Relaxed structures from a DFT study of one Ni atom on free-standing pristine monolayer 1H-NbS2

They can include metastable forms and reference structures, such as a clean host or a free molecule. Learned potentials proposed many of the starting structures, and made any amorphous part.

A slab (Nb16NiS32, net moment 2 μB), relaxed in rev-vdW-DF2:
49
Lattice="13.3287 0 0 -6.6643 11.543 0 0 0 17" pbc="T T F"
S 6.66 3.85 6.694
S 4.989 0.947 6.773
S 8.329 0.947 6.774
S -0.002 3.838 6.787
S 3.313 3.853 6.774
S 10.009 3.857 6.774
S -1.671 6.737 6.796
S 1.665 6.734 6.793
S 4.984 6.747 6.772
S 8.339 6.749 6.772
S -3.345 9.626 6.789
S -0.006 9.622 6.797
S 3.339 9.626 6.786
S 1.643 0.952 6.889
S 11.684 0.95 6.887
S 6.662 9.645 6.889
Nb 9.952 1.949 8.339
Nb 3.381 1.951 8.346
Nb 6.661 1.982 8.304
Nb 5.044 4.784 8.303
Nb 8.278 4.783 8.304
Nb 6.665 7.639 8.344
Nb 0.001 1.994 8.43
Nb -1.639 4.799 8.353
Nb 1.645 4.799 8.355
Nb -3.333 7.721 8.355
Nb 0.009 7.689 8.356
Nb 3.331 7.719 8.355
Nb -4.939 10.548 8.431
Nb 4.938 10.546 8.429
Nb -1.689 10.569 8.356
Nb 1.69 10.563 8.353
S 5.038 0.972 9.89
S 8.284 0.97 9.883
S 6.661 3.85 9.91
S 3.359 3.882 9.889
S 9.966 3.883 9.883
S -1.674 6.733 9.911
S 1.67 6.732 9.914
S 4.982 6.693 9.889
S 8.341 6.694 9.889
S -0.003 9.625 9.91
S 1.806 1.046 10.024
S 11.515 1.048 10.025
S -0.003 3.887 9.973
S 6.661 9.455 10.023
S -3.303 9.602 9.975
S 3.297 9.602 9.973
Ni 13.323 0.002 10.306

A slab (Nb16NiS32, net moment 2 μB), relaxed in rev-vdW-DF2:
49
Lattice="13.3287 0 0 -6.6643 11.543 0 0 0 17" pbc="T T F"
S 1.669 0.965 6.441
S 8.322 0.967 6.444
S 4.997 6.728 6.442
S 4.996 0.975 6.488
S 11.658 1.003 6.481
S 3.34 3.844 6.484
S 6.652 3.844 6.485
S -0.01 3.855 6.498
S 10 3.853 6.497
S -1.674 6.736 6.488
S 1.654 6.738 6.501
S 8.334 6.738 6.499
S -3.336 9.616 6.496
S -0.003 9.616 6.497
S 3.294 9.603 6.479
S 6.699 9.6 6.477
Nb 5.002 10.577 7.925
Nb 0.056 1.899 8.044
Nb 3.307 1.911 8.046
Nb 6.693 1.909 8.047
Nb 9.945 1.904 8.046
Nb 1.69 4.792 8.049
Nb 4.998 4.834 8.045
Nb 8.31 4.795 8.049
Nb 3.382 7.663 8.043
Nb 6.618 7.666 8.046
Nb -4.994 10.638 8.047
Nb 1.659 10.636 8.047
Nb -1.667 4.819 8.06
Nb -3.323 7.695 8.061
Nb -0.011 7.695 8.06
Nb -1.668 10.603 8.05
S 1.671 0.969 9.648
S 4.995 0.98 9.606
S 8.32 0.968 9.649
S 11.661 0.99 9.596
S 0.004 3.847 9.606
S 3.343 3.842 9.608
S 6.648 3.842 9.608
S 9.985 3.846 9.609
S -1.673 6.736 9.64
S 1.668 6.729 9.602
S 4.995 6.725 9.645
S 8.32 6.729 9.607
S -3.335 9.632 9.611
S -0.004 9.632 9.609
S 3.306 9.606 9.599
S 6.688 9.606 9.605
Ni 4.997 10.582 10.559

A slab (Nb16NiS32, net moment 2 μB), relaxed in rev-vdW-DF2:
49
Lattice="13.3287 0 0 -6.6643 11.543 0 0 0 17" pbc="T T F"
S -0.042 3.833 6.441
S 6.634 3.833 6.442
S -3.368 9.595 6.441
S 1.593 0.926 6.479
S 4.997 0.922 6.473
S 8.294 0.938 6.499
S 11.627 0.937 6.495
S 9.959 3.841 6.486
S 3.292 3.869 6.477
S -1.713 6.709 6.489
S 1.634 6.717 6.495
S 4.954 6.723 6.501
S 8.302 6.71 6.482
S -0.033 9.604 6.496
S 3.294 9.604 6.489
S 6.618 9.605 6.498
Nb 3.303 1.903 7.923
Nb 9.97 1.928 8.049
Nb -0.043 1.96 8.046
Nb 6.63 1.96 8.044
Nb -1.67 4.77 8.046
Nb 1.581 4.769 8.046
Nb 5.015 4.762 8.042
Nb 8.275 4.78 8.044
Nb -3.37 7.702 8.045
Nb -0.05 7.663 8.049
Nb 6.659 7.664 8.049
Nb -4.984 10.526 8.043
Nb -1.747 10.531 8.044
Nb 3.288 7.685 8.061
Nb 1.638 10.553 8.06
Nb 4.955 10.562 8.061
S 1.607 0.93 9.595
S 4.987 0.928 9.603
S 8.295 0.955 9.604
S 11.625 0.954 9.611
S 6.636 3.835 9.643
S 9.958 3.845 9.607
S 3.296 3.857 9.598
S -1.717 6.708 9.604
S 1.619 6.709 9.611
S 4.968 6.714 9.601
S 8.307 6.707 9.61
S -3.369 9.592 9.646
S -0.047 9.595 9.608
S 3.294 9.604 9.639
S 6.632 9.597 9.605
S -0.044 3.834 9.65
Ni 3.298 1.905 10.559

A slab (Nb16NiS32, net moment 2 μB), relaxed in rev-vdW-DF2:
49
Lattice="13.3287 0 0 -6.6643 11.543 0 0 0 17" pbc="T T F"
S 3.155 9.561 6.59
S 6.838 9.563 6.584
S 1.62 6.701 6.738
S 4.999 6.665 6.654
S 8.372 6.702 6.733
S 4.989 0.963 6.828
S 3.317 3.8 6.771
S 6.668 3.801 6.775
S -1.671 6.712 6.84
S -3.298 9.628 6.802
S -0.038 9.624 6.805
S 1.611 0.975 6.876
S 8.378 0.98 6.88
S 11.661 0.979 6.887
S 0.003 3.782 6.878
S 9.992 3.786 6.883
Nb 4.999 10.281 7.882
Nb 3.381 7.631 8.23
Nb 6.619 7.637 8.23
Nb 1.703 4.821 8.342
Nb 4.984 4.802 8.3
Nb 8.287 4.826 8.336
Nb -4.985 10.572 8.35
Nb 3.329 1.945 8.399
Nb 6.65 1.939 8.398
Nb -1.658 4.771 8.414
Nb -3.371 7.702 8.356
Nb 0.044 7.693 8.36
Nb -1.663 10.604 8.393
Nb 1.649 10.576 8.352
Nb -0.055 1.919 8.521
Nb 10.057 1.919 8.52
S 5.001 6.733 9.845
S 3.362 9.596 9.793
S 6.633 9.596 9.796
S 3.354 3.868 9.923
S 6.636 3.869 9.914
S -1.673 6.78 9.914
S 1.724 6.76 9.884
S 8.271 6.76 9.882
S -3.34 9.62 9.936
S 0.003 9.618 9.937
S 1.682 0.934 9.981
S 8.306 0.942 9.977
S 4.989 0.962 9.962
S 0.068 3.953 9.967
S 9.924 3.959 9.959
Ni 4.997 11.055 10.113
S 11.656 1.556 10.416

A slab (Nb16NiS32, net moment 2 μB), relaxed in rev-vdW-DF2:
49
Lattice="13.3287 0 0 -6.6643 11.543 0 0 0 17" pbc="T T F"
S 2.929 9.484 6.437
S 7.067 9.49 6.438
S 4.999 6.645 6.687
S 1.594 6.666 6.805
S 8.395 6.664 6.797
S 4.994 0.975 6.904
S 3.3 3.801 6.9
S 6.694 3.802 6.902
S -1.669 6.721 6.935
S -3.253 9.619 6.886
S -0.084 9.615 6.891
S 1.579 1.028 6.975
S 8.412 1.031 6.979
S -0.025 3.784 7.049
S 10.018 3.785 7.051
S 11.661 0.836 7.286
Nb 4.997 9.871 7.381
Nb 3.354 7.601 8.265
Nb 6.645 7.606 8.265
Nb 4.995 4.849 8.39
Nb -4.964 10.594 8.368
Nb 1.629 10.602 8.369
Nb 3.36 1.916 8.493
Nb 6.622 1.915 8.493
Nb 1.703 4.871 8.469
Nb 8.295 4.882 8.47
Nb -3.379 7.688 8.451
Nb 0.042 7.684 8.456
Nb -1.666 10.625 8.496
Nb -1.667 4.863 8.568
Nb -0.016 1.966 8.74
Nb 10.019 1.967 8.744
Ni 4.996 11.298 9.297
S 3.471 9.69 9.633
S 6.519 9.689 9.639
S 5.001 6.752 9.898
S 3.356 3.862 10.002
S 6.639 3.864 9.999
S 1.743 6.827 9.993
S 8.251 6.827 9.996
S -1.673 6.85 10.045
S -3.369 9.634 10.002
S 0.027 9.634 10.002
S 1.704 0.902 10.09
S 8.284 0.906 10.088
S 4.993 0.978 10.085
S 0.065 4.011 10.124
S 9.928 4.013 10.124
S 11.658 1.491 10.563

A slab (Nb16NiS32, net moment 2 μB), relaxed in rev-vdW-DF2:
49
Lattice="13.3287 0 0 -6.6643 11.543 0 0 0 17" pbc="T T F"
S 6.205 9.359 6.437
S 11.688 1.03 6.913
S 9.98 3.844 6.915
S 4.889 6.596 6.875
S 8.402 6.73 6.91
S 3.155 9.595 6.874
S 8.303 0.975 7
S 3.289 3.734 7.007
S 0 3.817 6.998
S 6.664 3.819 6.998
S 1.562 6.681 6.954
S -1.697 6.758 6.999
S -0.121 9.641 7.004
S 4.982 0.95 7.102
S 1.673 0.806 7.367
S -3.465 9.71 7.362
Ni -5.621 10.223 7.705
Nb 6.62 7.688 8.259
Nb 4.972 10.54 8.255
Nb 3.286 7.669 8.431
Nb 9.982 1.965 8.507
Nb 4.964 4.747 8.53
Nb -1.704 4.788 8.504
Nb 1.697 4.779 8.544
Nb 8.351 4.789 8.507
Nb -0.016 7.739 8.55
Nb 1.587 10.575 8.53
Nb -0.037 1.946 8.631
Nb 6.628 1.906 8.61
Nb -3.327 7.658 8.633
Nb 3.425 1.952 8.736
Nb -1.599 10.642 8.736
Nb -4.384 10.937 9.619
S 6.772 9.683 9.713
S 3.398 9.631 9.949
S 11.643 0.856 10.02
S 5.04 6.787 9.95
S 8.229 6.775 10.025
S 8.384 0.958 10.097
S 9.983 3.844 10.096
S -0.038 3.923 10.109
S 6.688 3.898 10.1
S -1.626 6.665 10.114
S 1.676 6.742 10.066
S 3.355 3.944 10.195
S 0.092 9.598 10.203
S 5.075 1.005 10.313
S 1.582 1.378 10.563
S -3.019 9.335 10.563

A slab (Nb16NiS32, net moment 2 μB), relaxed in rev-vdW-DF2:
49
Lattice="13.3287 0 0 -6.6643 11.543 0 0 0 17" pbc="T T F"
S 6.146 9.328 6.584
Ni -5.41 10.344 6.887
S 11.669 0.992 7.022
S 9.993 3.854 7.037
S 4.942 6.622 7.034
S 8.362 6.733 7.021
S 3.2 9.625 7.042
S 8.298 0.976 7.087
S 0.003 3.845 7.065
S 3.339 3.783 7.115
S 6.658 3.819 7.081
S -1.67 6.74 7.063
S 1.622 6.714 7.086
S -0.054 9.658 7.117
S 1.701 0.947 7.207
S 5 0.96 7.155
S -3.327 9.656 7.204
Nb 6.64 7.747 8.479
Nb 5.033 10.531 8.479
Nb -0.003 1.94 8.648
Nb 9.978 1.929 8.602
Nb -1.686 4.796 8.606
Nb 1.693 4.772 8.639
Nb 8.315 4.803 8.603
Nb -0.024 7.726 8.643
Nb 3.368 7.706 8.587
Nb 6.662 1.937 8.701
Nb 5.005 4.771 8.66
Nb -3.317 7.686 8.651
Nb 1.627 10.609 8.664
Nb 3.413 1.912 8.771
Nb -1.638 10.65 8.769
Nb -4.737 10.729 9.118
S 11.671 0.911 10.12
S 5.057 6.764 10.122
S 8.291 6.775 10.124
S 6.649 9.613 10.114
S 3.383 9.654 10.116
S 8.374 0.981 10.224
S -0.023 3.878 10.193
S 6.699 3.885 10.228
S 9.992 3.853 10.174
S -1.655 6.699 10.198
S 1.681 6.747 10.16
S 5.057 0.994 10.348
S 3.337 3.901 10.264
S 0.046 9.599 10.268
S 1.627 1.143 10.411
S -3.196 9.496 10.416
